Relaxed structures: I-42d CdSnAs2(110) on F-43m InP(110)

1 cell of CdSnAs2(110) on 2 of InP(110), with [1-11] along [1-1-2]; the film is strained by −1.8% and −3.8% in the plane and +2.2% along its normal. The learned potential PET-MAD placed the film on the substrate, for up to three pairs of terminations. DFT then relaxed up to 6 Å on each side of the interface, with the rest of the substrate held and the rest of the film rigid, and the same atoms of each slab alone.

The interface (22 As, 11 Cd, 22 In, 22 P and 11 Sn atoms), relaxed in r2SCAN+rVV10:
88
Lattice="4.162 5.886 0 -4.162 5.886 0 0 0 60.48" pbc="T T F"
P -2.083 4.235 7.408
P 2.079 4.235 7.408
In -0.003 5.468 8.069
In -0.003 11.354 8.069
In -2.079 8.816 9.628
In 2.084 8.816 9.628
P 0.002 1.466 9.728
P 0.002 7.352 9.728
P -2.08 4.383 11.762
P 2.082 4.383 11.762
In 0.002 5.865 11.822
In 0.002 11.752 11.822
P 0 1.472 13.868
In -2.081 2.943 13.868
In 2.081 2.943 13.868
P 0 7.358 13.868
In 0 0 15.949
P -2.081 4.415 15.949
P 2.081 4.415 15.949
In 0 5.886 15.949
P 0 1.472 18.03
In -2.081 2.943 18.03
In 2.081 2.943 18.03
P 0 7.358 18.03
In 0 0 20.111
P -2.081 4.415 20.111
P 2.081 4.415 20.111
In 0 5.886 20.111
P 0 1.472 22.192
In -2.081 2.943 22.192
In 2.081 2.943 22.192
P 0 7.358 22.192
P -2.081 4.407 24.288
P 2.082 4.417 24.259
In 0.001 5.884 24.274
In 0 11.765 24.261
P 0.017 1.473 26.326
In 2.08 2.958 26.343
P -0.014 7.354 26.362
In 2.084 8.799 26.36
P -2.094 4.423 28.45
P 2.097 4.404 28.405
In 0.05 5.853 28.422
In 4.112 5.899 28.402
Sn -2.014 2.968 30.541
Cd 2.022 3.089 30.545
As 0.03 1.446 30.566
As -0.022 7.398 30.582
As -2.105 4.425 32.705
Cd -0.011 0.131 32.799
As 2.097 4.422 32.804
Sn 0 5.92 32.756
As -0.002 7.359 34.927
As -0.011 1.498 35.021
Sn 2.079 2.998 34.974
Cd -2.094 3.059 34.955
Sn -0.012 0.068 37.183
As -2.094 4.438 37.201
As 2.087 4.406 37.157
Cd 0.007 5.965 37.163
As -0.012 1.495 39.363
Sn -2.091 3.011 39.381
Cd 2.088 3.021 39.4
As 0.007 7.349 39.406
Cd 0.007 0.079 41.586
As -2.075 4.406 41.58
As 2.068 4.438 41.624
Sn -0.012 5.954 41.605
As 0.007 1.463 43.829
Cd -2.074 3.021 43.823
Sn 2.071 3.011 43.804
As -0.012 7.381 43.786
Sn -0.012 0.068 46.028
As -2.094 4.438 46.047
As 2.087 4.406 46.003
Cd 0.007 5.965 46.008
Sn -2.096 3.01 48.213
Cd 2.085 2.969 48.184
As 0.019 7.319 48.247
As -0.027 1.452 48.263
As 2.176 4.406 50.399
As -2.103 4.465 50.362
Sn 0.053 5.896 50.46
Cd 0.015 0.204 50.651
Cd 2.175 8.478 52.145
Sn -2.152 8.432 52.187
As -0.007 7.117 52.77
As 0.044 1.301 53.089

The strained slab of I-42d CdSnAs2(110) alone (22 As, 11 Cd and 11 Sn atoms), relaxed in r2SCAN+rVV10:
44
Lattice="4.162 5.886 0 -4.162 5.886 0 0 0 36" pbc="T T F"
As -0.027 1.309 6.479
As 0.031 7.101 6.827
Sn 2.169 8.418 7.425
Cd -2.149 8.457 7.445
Cd -0.037 0.235 8.937
Sn -0.039 5.879 9.133
As -2.188 4.422 9.177
As 2.112 4.443 9.237
As 0.018 1.447 11.343
As -0.007 7.318 11.32
Cd -2.086 2.993 11.414
Sn 2.098 2.986 11.389
Sn -0.016 0.068 13.579
As -2.098 4.439 13.597
As 2.083 4.406 13.553
Cd 0.003 5.965 13.559
As -0.016 1.496 15.759
Sn -2.095 3.011 15.778
Cd 2.084 3.022 15.796
As 0.003 7.349 15.803
Cd 0.003 0.079 17.982
As -2.079 4.406 17.976
As 2.064 4.439 18.02
Sn -0.016 5.954 18.002
As 0.003 1.463 20.225
Cd -2.078 3.022 20.219
Sn 2.067 3.011 20.2
As -0.016 7.382 20.182
Sn -0.016 0.068 22.424
As -2.098 4.439 22.443
As 2.083 4.406 22.399
Cd 0.003 5.965 22.405
Sn -2.1 3.01 24.609
Cd 2.081 2.97 24.58
As 0.015 7.32 24.643
As -0.031 1.452 24.659
As 2.172 4.406 26.795
As -2.107 4.466 26.758
Sn 0.049 5.897 26.857
Cd 0.011 0.204 27.047
Cd 2.171 8.479 28.542
Sn -2.156 8.432 28.583
As -0.011 7.118 29.166
As 0.04 1.301 29.485
